Relaxed structures from a DFT study of interstitial F at the coincidence interface of Si-terminated CoSi2(111) with Ti(0001)

They can include metastable forms and reference structures, such as a clean host or a free molecule. Learned potentials proposed many of the starting structures, and made any amorphous part.

A periodic cell (Co35FSi70Ti48), relaxed in r2SCAN with the first 33 atoms held:
154
Lattice="9.3964 3.255 0 -7.5171 6.51 0 0 0 24.5495" pbc="T T T"
Ti -2.582 3.976 19.993
Ti -0.262 5.551 19.993
Ti -2.786 6.772 19.993
Ti 3.938 2.813 20.149
Ti 2.344 4.962 20.149
Ti 5.002 5.268 20.149
Ti 0.181 2.94 20.342
Ti -5.064 4.898 20.342
Ti -0.746 8.461 20.342
Ti 1.876 1.006 20.948
Ti 7.598 4.386 20.948
Ti 1.81 7.652 20.948
Si 1.96 3.298 22.224
Si 5.571 3.313 22.224
Si 3.753 6.433 22.224
Si 0.003 0.008 22.316
Si -1.723 3.297 22.284
Si -3.803 6.368 22.284
Si -0.104 6.634 22.284
Co 3.776 2.086 22.809
Co -1.877 5.433 22.825
Co 1.795 5.466 22.809
Co 5.712 5.491 22.809
Co 0.103 2.148 22.915
Co -5.711 5.361 22.915
Co -0.022 8.79 22.915
Si -3.765 4.341 23.73
Si 0.013 4.343 23.73
Si 3.761 4.348 23.66
Si -1.878 7.614 23.73
Si 1.922 1.044 23.759
Si 7.541 4.407 23.759
Si 1.82 7.592 23.759
Si 3.764 2.166 0.637
Si -1.878 5.432 0.639
Si 1.868 5.433 0.637
Si 5.646 5.442 0.638
Si 0.024 2.18 0.685
Si -5.645 5.41 0.685
Si -0.013 8.705 0.685
Co 1.9 1.085 1.45
Co -3.752 4.344 1.438
Co 3.758 4.347 1.37
Co 0 4.352 1.437
Co -1.885 7.598 1.437
Co 1.864 7.587 1.45
Co 7.513 4.367 1.451
Si 0 0.006 2.209
Si -1.877 3.273 2.215
Si 1.886 3.264 2.201
Si 5.629 3.265 2.199
Si -3.749 6.507 2.214
Si -0.013 6.512 2.21
Si 3.758 6.507 2.199
Si 1.879 1.088 3.744
Si -3.76 4.343 3.739
Si 0.001 4.348 3.738
Si 3.755 4.346 3.703
Si 7.514 4.35 3.746
Si -1.888 7.604 3.738
Si 1.872 7.602 3.744
Co -0.003 0.006 4.503
Co -1.876 3.26 4.511
Co 1.882 3.258 4.499
Co 5.629 3.263 4.497
Co -3.764 6.511 4.509
Co -0.008 6.521 4.502
Co 3.753 6.511 4.495
Si 0.001 2.172 5.27
Si 3.756 2.172 5.27
Si -5.645 5.426 5.265
Si -1.884 5.429 5.268
Si 1.872 5.427 5.256
Si 5.633 5.43 5.262
Si -0.007 8.689 5.264
Si -1.882 3.265 6.804
Si 1.873 3.254 6.799
Si 5.631 3.261 6.796
Si 9.39 3.259 6.797
Si -3.763 6.512 6.8
Si -0.02 6.518 6.793
Si 3.745 6.512 6.795
Co -0.01 2.17 7.573
Co 3.759 2.159 7.582
Co -5.643 5.431 7.566
Co -1.889 5.434 7.57
Co 1.845 5.432 7.556
Co 5.637 5.439 7.567
Co -0.008 8.682 7.564
Si 3.74 4.345 8.27
Si 1.881 7.601 8.349
Si 1.866 1.092 8.361
Si -0.029 4.328 8.362
Si 7.509 4.335 8.356
Si -3.769 4.357 8.356
Si -1.871 7.596 8.373
Si -0.027 2.142 9.837
Si 3.767 2.156 9.845
Si -1.891 5.434 9.821
Si 1.842 5.419 9.807
Si 5.629 5.431 9.815
Si -5.653 5.465 9.819
Si 0.031 8.673 9.804
Co 3.714 4.336 10.565
Co 1.855 1.109 10.721
Co -0.106 4.28 10.718
Co 7.522 4.287 10.706
Co -3.777 4.435 10.706
Co -1.792 7.569 10.74
Co 1.919 7.622 10.696
Si -2.086 3.188 11.331
Si 1.841 3.3 11.279
Si 5.543 3.295 11.297
Si 0.14 6.371 11.341
Si 3.793 6.451 11.258
Si -3.703 6.666 11.359
Si 0.034 0.016 11.522
Ti -0.126 8.525 12.492
Ti -5.392 5.344 12.58
Ti -0.21 2.372 12.682
Ti -1.834 5.389 12.693
Ti 3.848 4.688 13.184
Ti 2.066 1.365 13.292
Ti 6.76 4.436 13.322
Ti 2.053 6.987 13.265
F 3.492 2.748 13.445
Ti 0.923 4.665 13.417
Ti -3.793 3.44 13.471
Ti -2.489 8.036 13.456
Ti 1.831 9.507 14.183
Ti -0.392 6.434 15.079
Ti -1.722 3.922 15.216
Ti -3.181 6.213 15.256
Ti -5.275 4.597 15.426
Ti 6.584 2.445 15.464
Ti 0.611 2.941 15.491
Ti 3.167 2.977 15.493
Ti 2.567 5.701 15.534
Ti 5.235 4.799 15.661
Ti -1.446 1.293 15.869
Ti 1.776 0.675 15.952
Ti 1.688 8.497 16.451
Ti 4.695 1.652 17.415
Ti -3.641 3.426 17.444
Ti 0.909 4.869 17.47
Ti -1.783 5.448 17.676
Ti 3.69 4.291 17.886
Ti -1.053 2.718 18.02
Ti -4.609 6.033 17.98
Ti 0.095 7.474 18.01
Ti 2.963 6.966 18.148
Ti 1.938 2.189 18.216
Ti 6.584 3.767 18.176
Ti -0.007 0.038 18.985

A periodic cell (Co35FSi70Ti48), relaxed in r2SCAN with the first 33 atoms held:
154
Lattice="9.3964 3.255 0 -7.5171 6.51 0 0 0 24.5495" pbc="T T T"
Ti -2.582 3.976 19.993
Ti -0.262 5.551 19.993
Ti -2.786 6.772 19.993
Ti 3.938 2.813 20.149
Ti 2.344 4.962 20.149
Ti 5.002 5.268 20.149
Ti 0.181 2.94 20.342
Ti -5.064 4.898 20.342
Ti -0.746 8.461 20.342
Ti 1.876 1.006 20.948
Ti 7.598 4.386 20.948
Ti 1.81 7.652 20.948
Si 1.96 3.298 22.224
Si 5.571 3.313 22.224
Si 3.753 6.433 22.224
Si 0.003 0.008 22.316
Si -1.723 3.297 22.284
Si -3.803 6.368 22.284
Si -0.104 6.634 22.284
Co 3.776 2.086 22.809
Co -1.877 5.433 22.825
Co 1.795 5.466 22.809
Co 5.712 5.491 22.809
Co 0.103 2.148 22.915
Co -5.711 5.361 22.915
Co -0.022 8.79 22.915
Si -3.765 4.341 23.73
Si 0.013 4.343 23.73
Si 3.761 4.348 23.66
Si -1.878 7.614 23.73
Si 1.922 1.044 23.759
Si 7.541 4.407 23.759
Si 1.82 7.592 23.759
Si 3.764 2.164 0.634
Si -1.879 5.43 0.637
Si 1.866 5.43 0.635
Si 5.644 5.44 0.636
Si 0.023 2.178 0.682
Si -5.646 5.407 0.682
Si -0.015 8.703 0.682
Co 1.899 1.081 1.445
Co -3.753 4.341 1.435
Co -0.003 4.349 1.434
Co 3.757 4.343 1.366
Co 7.511 4.365 1.447
Co -1.885 7.596 1.434
Co 1.862 7.583 1.446
Si -0.002 0.002 2.198
Si -1.88 3.27 2.211
Si 1.884 3.26 2.191
Si 5.628 3.263 2.194
Si -3.749 6.503 2.206
Si -0.015 6.508 2.205
Si 3.756 6.503 2.191
Si 1.877 1.082 3.736
Si -3.765 4.338 3.734
Si -0.006 4.341 3.733
Si 3.752 4.34 3.698
Si 7.513 4.346 3.739
Si -1.889 7.602 3.732
Si 1.869 7.593 3.737
Co -1.886 3.256 4.507
Co 1.877 3.251 4.486
Co 5.629 3.265 4.49
Co 9.392 3.253 4.487
Co -3.765 6.507 4.498
Co -0.013 6.512 4.496
Co 3.749 6.502 4.485
Si -0.005 2.165 5.247
Si -5.646 5.417 5.248
Si 1.868 5.417 5.246
Si -0.008 8.682 5.245
Si 3.755 2.168 5.252
Si -1.889 5.423 5.263
Si 5.626 5.427 5.27
Si 1.872 3.237 6.783
Si -1.9 3.257 6.797
Si 5.627 3.266 6.786
Si -3.764 6.503 6.787
Si -0.022 6.504 6.784
Si 3.733 6.498 6.78
Si 1.876 9.758 6.778
Co -0.021 2.161 7.54
Co -5.636 5.411 7.543
Co 1.842 5.404 7.546
Co -0.01 8.678 7.538
Co 3.764 2.156 7.557
Co -1.896 5.426 7.567
Co 5.613 5.443 7.588
Si 1.865 1.081 8.317
Si 3.74 4.332 8.289
Si 7.484 4.334 8.327
Si 1.878 7.585 8.304
Si -0.045 4.318 8.35
Si -3.764 4.354 8.382
Si -1.871 7.584 8.35
Si -0.072 2.133 9.786
Si 3.784 2.141 9.81
Si -5.633 5.434 9.783
Si -1.907 5.428 9.827
Si 1.847 5.406 9.781
Si 0.017 8.668 9.759
Si 5.615 5.446 9.855
Co 1.843 1.097 10.643
Co 3.695 4.307 10.619
Co 1.921 7.568 10.632
Co -0.147 4.242 10.724
Co 7.474 4.299 10.665
Co -1.77 7.57 10.714
Co -3.774 4.458 10.774
Si 1.783 3.297 11.128
Si 1.844 9.737 11.222
Si 0.149 6.334 11.301
Si 3.797 6.459 11.308
Si 5.523 3.278 11.355
Si -3.679 6.728 11.409
Si -2.072 3.163 11.456
Ti -0.072 8.491 12.4
Ti -5.505 5.509 12.512
Ti -0.024 2.162 12.661
Ti -1.808 5.452 12.715
Ti 2.684 2.043 13.032
Ti 3.91 4.541 13.232
Ti 1.003 4.591 13.32
Ti 2.117 6.946 13.276
Ti -3.884 3.512 13.444
Ti 6.857 4.447 13.352
Ti 5.124 1.825 13.534
F 1.358 0.649 13.673
Ti 1.593 9.337 14.197
Ti -0.272 6.419 15.08
Ti -1.7 3.93 15.181
Ti -3.078 6.263 15.254
Ti 3.383 2.969 15.512
Ti -5.171 4.547 15.502
Ti 2.594 5.68 15.539
Ti 6.65 2.475 15.606
Ti 0.761 3.118 15.575
Ti 5.332 4.858 15.637
Ti 1.907 0.706 15.662
Ti -1.317 1.32 15.932
Ti 1.835 8.534 16.488
Ti -3.57 3.428 17.464
Ti -2.769 8.14 17.485
Ti 0.97 4.921 17.561
Ti -1.74 5.479 17.656
Ti 3.721 4.297 17.887
Ti -4.597 6.029 17.939
Ti -0.996 2.803 18.003
Ti 0.142 7.525 18.047
Ti 1.922 2.149 18.15
Ti 6.618 3.818 18.194
Ti 3.023 6.931 18.168
Ti 0.014 0.05 18.999

A periodic cell (Co35FSi70Ti48), relaxed in r2SCAN with the first 33 atoms held:
154
Lattice="9.3964 3.255 0 -7.5171 6.51 0 0 0 24.5495" pbc="T T T"
Ti -2.582 3.976 19.993
Ti -0.262 5.551 19.993
Ti -2.786 6.772 19.993
Ti 3.938 2.813 20.149
Ti 2.344 4.962 20.149
Ti 5.002 5.268 20.149
Ti 0.181 2.94 20.342
Ti -5.064 4.898 20.342
Ti -0.746 8.461 20.342
Ti 1.876 1.006 20.948
Ti 7.598 4.386 20.948
Ti 1.81 7.652 20.948
Si 1.96 3.298 22.224
Si 5.571 3.313 22.224
Si 3.753 6.433 22.224
Si 0.003 0.008 22.316
Si -1.723 3.297 22.284
Si -3.803 6.368 22.284
Si -0.104 6.634 22.284
Co 3.776 2.086 22.809
Co -1.877 5.433 22.825
Co 1.795 5.466 22.809
Co 5.712 5.491 22.809
Co 0.103 2.148 22.915
Co -5.711 5.361 22.915
Co -0.022 8.79 22.915
Si -3.765 4.341 23.73
Si 0.013 4.343 23.73
Si 3.761 4.348 23.66
Si -1.878 7.614 23.73
Si 1.922 1.044 23.759
Si 7.541 4.407 23.759
Si 1.82 7.592 23.759
Si 3.764 2.177 0.634
Si -1.879 5.442 0.636
Si 1.867 5.444 0.635
Si 5.645 5.452 0.636
Si 0.023 2.192 0.682
Si -5.646 5.421 0.683
Si -0.015 8.717 0.683
Co 1.899 1.097 1.445
Co -3.753 4.356 1.433
Co -0.002 4.365 1.433
Co 3.757 4.359 1.365
Co 7.512 4.381 1.447
Co -1.886 7.61 1.434
Co 1.861 7.6 1.446
Si -0.002 0.021 2.201
Si -1.878 3.288 2.206
Si 1.885 3.28 2.19
Si 5.628 3.281 2.189
Si -3.751 6.521 2.205
Si -0.015 6.526 2.203
Si 3.756 6.522 2.191
Si 1.874 1.118 3.737
Si -3.763 4.371 3.732
Si -0.003 4.377 3.73
Si 3.752 4.376 3.695
Si 7.513 4.379 3.738
Si -1.892 7.632 3.734
Si 1.869 7.63 3.738
Co -0.006 0.035 4.492
Co -1.879 3.291 4.499
Co 1.878 3.291 4.484
Co 5.627 3.297 4.482
Co -3.77 6.54 4.497
Co -0.012 6.548 4.496
Co 3.75 6.543 4.484
Si 3.753 2.206 5.248
Si 1.87 5.46 5.244
Si -0.01 8.721 5.248
Si -0.002 2.204 5.254
Si -5.649 5.458 5.256
Si -1.89 5.462 5.256
Si 5.63 5.465 5.25
Si -0.011 0.05 6.782
Si -1.884 3.308 6.786
Si 1.87 3.303 6.779
Si 5.628 3.313 6.776
Si -3.772 6.554 6.786
Si -0.025 6.559 6.785
Si 3.741 6.561 6.78
Co 3.753 2.211 7.549
Co 1.849 5.479 7.544
Co -0.015 8.732 7.543
Co -0.007 2.217 7.554
Co -5.654 5.477 7.558
Co -1.9 5.47 7.557
Co 5.632 5.496 7.556
Si 3.747 4.389 8.248
Si 1.873 1.136 8.344
Si -0.024 4.379 8.333
Si 7.503 4.398 8.325
Si -1.889 7.646 8.33
Si 1.874 7.652 8.335
Si -3.789 4.409 8.357
Si -0.019 2.197 9.798
Si 3.759 2.206 9.816
Si -5.66 5.509 9.823
Si -1.937 5.485 9.799
Si 1.881 5.464 9.79
Si 5.619 5.51 9.807
Si 0.004 8.764 9.769
Co 3.755 4.412 10.53
Co 1.848 1.159 10.688
Co -0.068 4.354 10.687
Co 7.505 4.366 10.674
Co -3.803 4.506 10.738
Co -1.84 7.647 10.685
Co 1.89 7.672 10.694
Si 0.044 6.51 11.018
Si -2.083 3.27 11.276
Si 5.552 3.347 11.307
Si 1.943 3.355 11.27
Si 3.746 6.518 11.322
Si 0.006 0.091 11.425
Si -3.713 6.735 11.434
Ti -0.149 2.468 12.511
Ti -0.075 8.575 12.468
Ti -1.749 5.418 12.673
Ti -5.509 5.5 12.653
Ti 3.865 4.443 13.219
Ti 2.294 1.671 13.282
Ti -3.855 3.463 13.324
Ti 6.896 4.482 13.308
Ti 4.93 1.754 13.414
Ti 2.143 6.9 13.406
F 0.234 5.984 13.499
Ti 1.266 4.278 13.562
Ti 9.2 3.38 14.169
Ti -3.157 6.075 15.11
Ti -1.841 3.598 15.209
Ti -0.419 6.074 15.377
Ti 4.216 7.691 15.403
Ti -0.85 8.724 15.413
Ti 0.648 2.757 15.523
Ti 3.373 2.833 15.537
Ti 5.548 4.677 15.563
Ti 2.853 5.47 15.625
Ti -5.649 7.049 15.842
Ti 1.707 7.948 15.998
Ti 8.39 4.015 16.461
Ti -2.724 7.962 17.404
Ti 0.952 4.782 17.507
Ti 5.61 6.523 17.517
Ti -1.918 5.348 17.664
Ti 3.801 4.369 17.906
Ti -1.095 2.691 18.019
Ti -4.63 6.043 17.993
Ti 0.049 7.497 17.972
Ti 1.871 2.143 18.171
Ti 6.433 3.717 18.168
Ti 2.823 6.993 18.267
Ti -7.484 6.494 18.996

A periodic cell (Co35FSi70Ti48), relaxed in r2SCAN with the first 33 atoms held:
154
Lattice="9.3964 3.255 0 -7.5171 6.51 0 0 0 24.5495" pbc="T T T"
Ti -2.582 3.976 19.993
Ti -0.262 5.551 19.993
Ti -2.786 6.772 19.993
Ti 3.938 2.813 20.149
Ti 2.344 4.962 20.149
Ti 5.002 5.268 20.149
Ti 0.181 2.94 20.342
Ti -5.064 4.898 20.342
Ti -0.746 8.461 20.342
Ti 1.876 1.006 20.948
Ti 7.598 4.386 20.948
Ti 1.81 7.652 20.948
Si 1.96 3.298 22.224
Si 5.571 3.313 22.224
Si 3.753 6.433 22.224
Si 0.003 0.008 22.316
Si -1.723 3.297 22.284
Si -3.803 6.368 22.284
Si -0.104 6.634 22.284
Co 3.776 2.086 22.809
Co -1.877 5.433 22.825
Co 1.795 5.466 22.809
Co 5.712 5.491 22.809
Co 0.103 2.148 22.915
Co -5.711 5.361 22.915
Co -0.022 8.79 22.915
Si -3.765 4.341 23.73
Si 0.013 4.343 23.73
Si 3.761 4.348 23.66
Si -1.878 7.614 23.73
Si 1.922 1.044 23.759
Si 7.541 4.407 23.759
Si 1.82 7.592 23.759
Si 3.777 2.152 0.639
Si -1.868 5.417 0.64
Si 1.879 5.418 0.639
Si 5.657 5.428 0.639
Si 0.037 2.165 0.685
Si -5.633 5.396 0.686
Si -0.002 8.689 0.684
Co -3.74 4.327 1.44
Co 0.012 4.335 1.438
Co 3.771 4.332 1.371
Co 7.528 4.349 1.449
Co -1.87 7.579 1.437
Co 1.916 1.069 1.45
Co 1.878 7.569 1.451
Si 1.902 3.246 2.202
Si 5.645 3.245 2.197
Si -1.862 3.252 2.213
Si -7.499 6.496 2.207
Si -3.733 6.487 2.217
Si 0.005 6.49 2.213
Si 3.773 6.488 2.206
Si 1.914 1.053 3.745
Si -3.731 4.302 3.742
Si 0.031 4.307 3.739
Si 3.784 4.312 3.707
Si 7.546 4.307 3.743
Si -1.853 7.561 3.737
Si 1.906 7.564 3.746
Co -1.845 3.211 4.508
Co 1.913 3.224 4.501
Co 5.661 3.221 4.494
Co -7.482 6.479 4.499
Co -3.73 6.469 4.512
Co 0.032 6.473 4.508
Co 3.781 6.471 4.509
Si 0.032 8.645 5.245
Si 0.038 2.13 5.277
Si 3.789 2.131 5.262
Si -5.608 5.384 5.277
Si -1.847 5.379 5.256
Si 1.909 5.382 5.291
Si 5.665 5.384 5.264
Si -1.831 3.179 6.799
Si 1.921 3.203 6.798
Si 5.68 3.2 6.793
Si -3.708 6.445 6.801
Si 0.05 6.441 6.799
Si 3.791 6.457 6.807
Si 1.93 9.717 6.79
Co 0.062 8.621 7.533
Co 0.055 2.11 7.587
Co 3.794 2.106 7.567
Co -1.822 5.334 7.55
Co -5.596 5.383 7.588
Co 1.913 5.357 7.62
Co 5.675 5.369 7.569
Si -3.723 4.286 8.334
Si 3.801 4.277 8.333
Si 7.57 4.282 8.338
Si -1.815 7.518 8.271
Si 1.912 1.035 8.384
Si 0.045 4.251 8.397
Si 1.937 7.525 8.351
Si 3.794 2.096 9.798
Si -1.818 5.287 9.791
Si -5.626 5.395 9.832
Si 5.68 5.392 9.816
Si 0.126 8.589 9.771
Si 0.063 2.089 9.864
Si 1.939 5.303 9.891
Co -1.74 7.457 10.548
Co 3.847 4.221 10.697
Co 7.592 4.238 10.668
Co -3.757 4.322 10.682
Co 1.961 7.551 10.722
Co 1.946 1.074 10.798
Co -0.045 4.182 10.796
Si 5.723 3.146 11.004
Si -3.639 6.495 11.126
Si 0.16 6.329 11.276
Si -2.061 3.151 11.409
Si 3.824 6.375 11.37
Si 1.941 3.222 11.525
Si 1.917 9.687 11.463
Ti -0.234 8.443 12.544
Ti 4.27 1.976 12.649
Ti -5.34 5.443 12.569
Ti -1.851 5.515 12.64
Ti -0.31 2.165 12.768
Ti 6.369 4.394 13.123
Ti 2.027 6.961 13.299
Ti 3.49 4.562 13.35
Ti 0.72 4.654 13.405
Ti -3.92 3.481 13.472
Ti 1.992 1.556 13.585
F -1.738 7.41 13.851
Ti 1.767 9.387 14.129
Ti -1.885 4.011 15.194
Ti -3.408 6.513 15.18
Ti -0.39 6.339 15.26
Ti 6.163 2.456 15.4
Ti -5.399 4.681 15.44
Ti 3.251 2.842 15.588
Ti 0.6 3.157 15.584
Ti 7.822 4.578 15.568
Ti 5.142 4.915 15.626
Ti 2.423 5.706 15.674
Ti 1.31 0.716 16.162
Ti 1.402 8.493 16.403
Ti -3.758 3.483 17.47
Ti 4.701 1.663 17.559
Ti 0.795 4.922 17.578
Ti -1.917 5.521 17.591
Ti -1.07 2.715 17.898
Ti 3.69 4.355 17.899
Ti -4.694 6.102 17.933
Ti -0.003 7.492 18.005
Ti 6.564 3.784 18.062
Ti 2.891 7.082 18.155
Ti 1.9 2.29 18.253
Ti -0.023 0.056 18.961

A slab (Co35FSi70Ti48, net moment 14.9 μB), relaxed in r2SCAN with the first 33 atoms held:
154
Lattice="9.3964 3.255 0 -7.5171 6.51 0 0 0 35.7" pbc="T T F"
Ti -2.58 3.977 13.349
Ti -0.26 5.552 13.349
Ti -2.784 6.773 13.349
Ti 3.94 2.814 13.506
Ti 2.346 4.963 13.506
Ti 5.004 5.27 13.506
Ti 0.183 2.941 13.698
Ti -5.062 4.899 13.698
Ti -0.744 8.462 13.698
Ti 1.878 1.007 14.305
Ti 7.6 4.387 14.305
Ti 1.812 7.653 14.305
Si -1.721 3.299 15.64
Si 1.962 3.299 15.58
Si 5.573 3.314 15.58
Si -3.801 6.369 15.64
Si 3.755 6.434 15.58
Si -0.102 6.635 15.64
Si 0.005 0.009 15.672
Co 3.778 2.088 16.165
Co -1.875 5.434 16.181
Co 1.797 5.467 16.165
Co 5.714 5.493 16.165
Co 0.105 2.149 16.272
Co -5.709 5.362 16.272
Co -0.02 8.791 16.272
Si 3.763 4.349 17.016
Si 1.924 1.046 17.115
Si -3.763 4.343 17.086
Si 0.015 4.344 17.086
Si 7.544 4.408 17.115
Si -1.876 7.615 17.086
Si 1.822 7.593 17.115
F -1.581 7.007 5.214
Ti 4.688 1.629 6.43
Ti -1.927 5.364 6.427
Ti 5.555 6.513 6.54
Ti 0.008 7.548 6.481
Ti -0.959 2.644 6.63
Ti 3.772 4.271 6.551
Ti 0.976 4.719 6.592
Ti 2.716 6.991 6.596
Ti 1.854 2.013 6.676
Ti 6.634 3.848 6.671
Ti -4.862 5.934 6.668
Ti 1.824 9.728 6.849
Ti -2.236 3.76 8.725
Ti -0.365 5.908 8.657
Ti -3.168 6.479 8.659
Ti -1.3 8.608 8.68
Ti 3.383 2.63 8.774
Ti 0.613 3.171 8.845
Ti 5.32 4.807 8.79
Ti 2.522 5.393 8.79
Ti 4.318 7.526 8.802
Ti 1.525 8.035 8.917
Ti 8.091 4.258 9.075
Ti -6.048 7.013 9.123
Ti 4.809 1.719 11.059
Ti 3.756 4.336 11.114
Ti 0.968 4.768 11.095
Ti -1.873 5.433 11.104
Ti 5.499 6.531 11.092
Ti -0.983 2.727 11.278
Ti -4.631 6.006 11.28
Ti 0.01 7.547 11.251
Ti 1.916 2.117 11.482
Ti 6.602 3.857 11.496
Ti 2.748 7.08 11.463
Ti 0.008 0.016 12.139
Si 3.77 2.168 18.545
Si -1.874 5.434 18.546
Si 1.871 5.435 18.545
Si 5.65 5.445 18.545
Si 0.029 2.181 18.59
Si -5.643 5.413 18.59
Si -0.009 8.709 18.59
Co -3.749 4.348 19.35
Co 3.763 4.349 19.28
Co 1.906 1.086 19.363
Co 0.002 4.353 19.35
Co 7.517 4.371 19.363
Co -1.877 7.6 19.35
Co 1.867 7.588 19.363
Si 0.005 0.008 20.119
Si -1.873 3.276 20.13
Si 1.891 3.267 20.111
Si 5.636 3.268 20.111
Si -3.743 6.51 20.13
Si -0.007 6.512 20.13
Si 3.763 6.51 20.111
Si 3.764 4.349 21.619
Si 1.886 1.092 21.662
Si -3.753 4.346 21.656
Si 0.007 4.352 21.656
Si 7.522 4.353 21.662
Si -1.878 7.605 21.657
Si 1.88 7.603 21.662
Co 0.004 0.009 22.416
Co -1.871 3.265 22.427
Co 1.89 3.265 22.409
Co 5.638 3.267 22.409
Co -3.756 6.514 22.427
Co 0.001 6.521 22.427
Co 3.762 6.512 22.409
Si 0.01 2.178 23.174
Si 3.763 2.177 23.171
Si -5.637 5.427 23.174
Si -1.876 5.432 23.18
Si 1.883 5.431 23.172
Si 5.64 5.433 23.171
Si 0 8.692 23.174
Si 0.003 0.005 24.72
Si -1.876 3.262 24.728
Si 1.883 3.261 24.718
Si 5.64 3.261 24.718
Si -3.756 6.514 24.727
Si 0.001 6.516 24.728
Si 3.761 6.514 24.718
Co 0.005 2.176 25.476
Co 3.761 2.175 25.473
Co -5.636 5.427 25.476
Co -1.877 5.43 25.482
Co 1.881 5.429 25.474
Co 5.64 5.43 25.474
Co 0.001 8.686 25.476
Si 1.883 1.087 26.261
Si -3.756 4.342 26.264
Si 0.004 4.343 26.264
Si 3.762 4.343 26.259
Si 7.522 4.344 26.261
Si -1.876 7.6 26.264
Si 1.882 7.598 26.262
Si 0.002 2.174 27.779
Si 3.76 2.174 27.777
Si -5.637 5.428 27.778
Si -1.878 5.429 27.782
Si 1.88 5.43 27.777
Si 5.64 5.429 27.777
Si 0.001 8.685 27.779
Co 1.882 1.087 28.548
Co 3.76 4.343 28.545
Co 7.52 4.343 28.548
Co 1.88 7.597 28.549
Co -3.757 4.341 28.551
Co 0.003 4.342 28.551
Co -1.878 7.598 28.55
Si 0.002 0.003 29.204
Si -1.877 3.258 29.204
Si 1.882 3.257 29.202
Si 5.64 3.259 29.202
Si -3.757 6.512 29.204
Si 0.001 6.513 29.204
Si 3.76 6.512 29.203

A slab (Co35FSi70Ti48, net moment 15 μB), relaxed in r2SCAN with the first 33 atoms held:
154
Lattice="9.3964 3.255 0 -7.5171 6.51 0 0 0 35.7" pbc="T T F"
Ti -2.58 3.977 13.349
Ti -0.26 5.552 13.349
Ti -2.784 6.773 13.349
Ti 3.94 2.814 13.506
Ti 2.346 4.963 13.506
Ti 5.004 5.27 13.506
Ti 0.183 2.941 13.698
Ti -5.062 4.899 13.698
Ti -0.744 8.462 13.698
Ti 1.878 1.007 14.305
Ti 7.6 4.387 14.305
Ti 1.812 7.653 14.305
Si -1.721 3.299 15.64
Si 1.962 3.299 15.58
Si 5.573 3.314 15.58
Si -3.801 6.369 15.64
Si 3.755 6.434 15.58
Si -0.102 6.635 15.64
Si 0.005 0.009 15.672
Co 3.778 2.088 16.165
Co -1.875 5.434 16.181
Co 1.797 5.467 16.165
Co 5.714 5.493 16.165
Co 0.105 2.149 16.272
Co -5.709 5.362 16.272
Co -0.02 8.791 16.272
Si 3.763 4.349 17.016
Si 1.924 1.046 17.115
Si -3.763 4.343 17.086
Si 0.015 4.344 17.086
Si 7.544 4.408 17.115
Si -1.876 7.615 17.086
Si 1.822 7.593 17.115
F -2.529 2.224 5.23
Ti -3.825 3.337 6.425
Ti 4.702 1.761 6.545
Ti -0.952 2.759 6.474
Ti 6.58 3.868 6.506
Ti 0.897 4.925 6.511
Ti 3.644 4.392 6.598
Ti -1.885 5.584 6.591
Ti -4.729 6.06 6.618
Ti 0.064 7.732 6.646
Ti 1.834 2.145 6.652
Ti 2.738 7.143 6.672
Ti 0.029 0.026 6.857
Ti 0.589 3.342 8.726
Ti -2.228 3.843 8.664
Ti 5.329 4.927 8.699
Ti 6.246 2.269 8.771
Ti 3.362 2.774 8.805
Ti -5.005 4.38 8.758
Ti 2.475 5.546 8.821
Ti -0.29 6.068 8.762
Ti -3.167 6.621 8.78
Ti -1.319 1.164 8.868
Ti 1.527 0.645 9.064
Ti 1.614 8.238 9.116
Ti 4.799 1.758 11.095
Ti 3.778 4.369 11.114
Ti 0.984 4.745 11.087
Ti -1.877 5.424 11.132
Ti 5.519 6.553 11.061
Ti -0.977 2.739 11.236
Ti -4.675 5.997 11.272
Ti 0 7.555 11.28
Ti 6.631 3.874 11.432
Ti 1.933 2.123 11.498
Ti 2.748 7.066 11.492
Ti 0.01 0.004 12.136
Si 3.77 2.168 18.545
Si -1.874 5.434 18.546
Si 1.871 5.435 18.545
Si 5.65 5.446 18.545
Si 0.029 2.181 18.59
Si -5.643 5.413 18.59
Si -0.008 8.709 18.59
Co -3.748 4.348 19.35
Co 3.764 4.349 19.28
Co -1.877 7.6 19.35
Co 1.906 1.087 19.363
Co 0.003 4.354 19.35
Co 7.517 4.372 19.363
Co 1.867 7.588 19.363
Si 0.005 0.008 20.119
Si -1.873 3.276 20.13
Si 1.891 3.267 20.111
Si 5.636 3.268 20.111
Si -3.742 6.51 20.13
Si -0.007 6.513 20.13
Si 3.763 6.511 20.111
Si 3.764 4.35 21.619
Si 1.887 1.092 21.662
Si -3.753 4.347 21.656
Si 0.007 4.352 21.656
Si 7.522 4.354 21.662
Si -1.878 7.605 21.657
Si 1.88 7.603 21.662
Co 0.004 0.009 22.416
Co -1.871 3.265 22.427
Co 1.89 3.265 22.409
Co 5.638 3.267 22.409
Co -3.755 6.514 22.427
Co 0.002 6.521 22.427
Co 3.762 6.512 22.409
Si 0.01 2.178 23.174
Si 3.764 2.177 23.171
Si -5.637 5.427 23.174
Si -1.876 5.433 23.18
Si 1.883 5.431 23.172
Si 5.64 5.433 23.171
Si 0 8.692 23.175
Si 0.003 0.006 24.72
Si -1.876 3.262 24.728
Si 1.883 3.261 24.718
Si 5.64 3.261 24.718
Si -3.756 6.514 24.727
Si 0.001 6.516 24.728
Si 3.761 6.514 24.718
Co 0.005 2.176 25.476
Co 3.762 2.175 25.474
Co -5.636 5.427 25.476
Co -1.877 5.43 25.482
Co 1.881 5.43 25.474
Co 5.64 5.43 25.474
Co 0.001 8.687 25.476
Si 1.883 1.087 26.26
Si -3.756 4.342 26.264
Si 0.004 4.343 26.264
Si 3.762 4.343 26.259
Si 7.522 4.344 26.261
Si -1.876 7.6 26.264
Si 1.882 7.598 26.262
Si 0.002 2.174 27.779
Si 3.76 2.174 27.777
Si -5.637 5.428 27.778
Si -1.878 5.429 27.782
Si 1.881 5.43 27.777
Si 5.64 5.429 27.777
Si 0.002 8.685 27.779
Co 1.882 1.087 28.548
Co 3.761 4.343 28.545
Co 7.52 4.344 28.548
Co 1.88 7.598 28.549
Co -3.757 4.342 28.551
Co 0.003 4.343 28.551
Co -1.878 7.599 28.55
Si 0.002 0.003 29.204
Si -1.877 3.258 29.204
Si 1.882 3.257 29.202
Si 5.64 3.259 29.202
Si -3.757 6.512 29.204
Si 0.001 6.513 29.204
Si 3.76 6.513 29.203
